Relaxed surfaces of Li2AlIn (R-3m)

Miller indices refer to the conventional cell with roughly a = 4.6 Å, c = 22.8 Å. A slab's termination, or an adsorbate's site, needn't be the most stable one. Unless it was free, the lattice is the bulk crystal's, which may come from another functional.

A (11-20) slab (10 Al, 10 In and 20 Li atoms), relaxed in r2SCAN:
40
Lattice="8.0749 0 0 2.6916 7.5673 0 0 0 23.6641" pbc="T T F"
Li 8.125 1.513 6.839
Li 2.641 6.054 6.839
In 2.691 0.547 6.914
In 8.075 7.021 6.914
Li 5.254 2.324 7.105
Li 5.512 5.243 7.105
Al 2.59 3.295 7.371
Al 8.177 4.272 7.371
In 6.693 0.55 9.37
Li 3.915 1.411 9.444
Li 6.851 6.156 9.444
In 4.073 7.018 9.37
Al 6.708 3.395 9.503
Al 4.058 4.172 9.503
Li 1.227 2.368 9.566
Li 9.54 5.199 9.566
In 2.651 0.53 11.832
Li 7.971 1.417 11.832
Li 5.319 2.389 11.832
Al 2.687 3.376 11.832
Al 8.079 4.192 11.832
Li 5.447 5.179 11.832
Li 2.796 6.151 11.832
In 8.116 7.038 11.832
Li 1.227 2.368 14.098
Li 9.54 5.199 14.098
Li 3.915 1.411 14.22
Al 6.708 3.395 14.161
Al 4.058 4.172 14.161
Li 6.851 6.156 14.22
In 6.693 0.55 14.294
In 4.073 7.018 14.294
Al 2.59 3.295 16.293
Al 8.177 4.272 16.293
Li 5.254 2.324 16.559
Li 5.512 5.243 16.559
In 2.691 0.547 16.75
Li 8.125 1.513 16.825
Li 2.641 6.054 16.825
In 8.075 7.021 16.75

A (01-12) slab (6 Al, 6 In and 12 Li atoms), relaxed in r2SCAN with the first 8 atoms held:
24
Lattice="4.6621 0 0 0 8.0318 0 0 0 24.8174" pbc="T T F"
Li 2.331 2.624 10.974
Li 0 6.68 10.988
Al 0 1.234 11.908
In 2.331 5.396 11.96
Al 2.331 0.033 12.909
In 0 3.902 12.857
Li 2.331 2.618 13.829
Li 0 6.675 13.843
Li 2.331 0.043 7.002
Li 0 3.837 7.128
In 0 6.737 7.998
Al 2.331 2.532 8.241
In 2.331 5.246 8.8
Al 0 1.326 8.993
Li 0 3.952 9.942
Li 2.331 8 9.958
Li 0 1.298 14.859
Li 2.331 5.346 14.875
Al 2.331 7.972 15.824
In 0 4.052 16.018
Al 0 6.766 16.576
In 2.331 2.562 16.82
Li 2.331 5.461 17.689
Li 0 1.224 17.816

A (0001) slab (4 Al, 4 In and 8 Li atoms), relaxed in r2SCAN with the first 6 atoms held:
16
Lattice="4.6621 0 0 -2.331 4.0375 0 0 0 28.523" pbc="T T F"
In 0 2.692 11.795
In 0 0 12.902
Li 2.331 1.346 13.786
Li 0 2.692 14.737
Al 0 0 15.734
Al 2.331 1.346 16.53
Li 0 0 7.077
Al 2.331 1.346 8.184
Al 0 2.692 8.756
Li 0 0 9.894
Li 2.331 1.346 10.942
Li 0 2.692 17.607
Li 0 0 18.607
In 2.331 1.346 19.46
In 0 2.692 20.596
Li 0 0 21.587

A (01-18) slab (10 Al, 10 In and 20 Li atoms), relaxed in r2SCAN with the first 8 atoms held:
40
Lattice="4.6621 0 0 0 13.1599 0 0 0 23.7585" pbc="T T F"
Al 2.331 5.655 11.818
In 0 10.587 11.813
Li 0 0.774 11.895
Li 2.331 2.422 11.899
Al 0 4.096 11.941
Li 0 7.329 11.859
Li 2.331 8.977 11.864
In 2.331 12.324 11.945
Li 0 7.389 6.697
Li 2.331 2.573 6.915
Li 0 0.467 7.019
In 0 4.176 7.001
In 2.331 5.88 7.183
Li 2.331 9.031 7.245
Al 2.331 11.968 7.266
Al 0 10.61 7.36
In 2.331 0.734 9.341
In 0 2.511 9.486
Li 2.331 4.129 9.482
Li 0 5.75 9.482
Al 0 8.868 9.466
Li 2.331 10.541 9.628
Li 0 12.266 9.553
Al 2.331 7.34 9.66
Al 0 2.411 14.098
Li 0 12.37 14.13
Li 2.331 10.645 14.206
Al 2.331 0.883 14.293
Li 2.331 4.001 14.276
Li 0 5.622 14.277
In 2.331 7.24 14.272
In 0 9.017 14.418
Al 2.331 12.301 16.399
Li 0 0.721 16.514
Al 0 10.943 16.493
In 0 3.871 16.576
Li 2.331 9.284 16.739
In 2.331 5.575 16.758
Li 0 7.178 16.843
Li 2.331 2.363 17.061

A (01-15) slab (8 Al, 8 In and 16 Li atoms), relaxed in r2SCAN with the first 12 atoms held:
32
Lattice="4.6621 0 0 2.331 10.1265 0 0 0 26.0352" pbc="T T F"
In 4.662 5.241 10.875
Li 2.331 3.686 11.294
Li 4.662 2.081 11.667
Al 2.331 0.442 12.011
Al 2.331 9.079 12.487
Li 4.662 7.44 12.831
Li 2.331 5.835 13.204
In 4.662 4.28 13.623
In 2.331 2.558 13.893
Li 4.662 1.003 14.311
Li 4.662 9.524 14.684
Al 2.331 7.885 15.028
Li 4.666 1.051 7.158
In 2.332 7.87 7.649
In 4.664 9.524 7.665
Li 4.663 6.343 8.043
Li 2.33 4.573 8.388
Al 4.663 3.105 9.079
Al 2.332 1.661 9.36
Li 2.331 10.105 9.794
Li 4.662 8.467 10.264
In 2.331 6.976 10.534
Al 4.663 6.463 15.51
Li 2.332 4.827 15.657
Li 4.659 3.05 16.172
In 2.328 1.44 16.906
In 2.328 9.843 17.063
Li 2.328 6.767 17.72
Li 4.658 8.452 17.786
Al 4.659 5.198 17.908
Al 2.327 3.929 18.209
Li 4.659 2.279 18.815
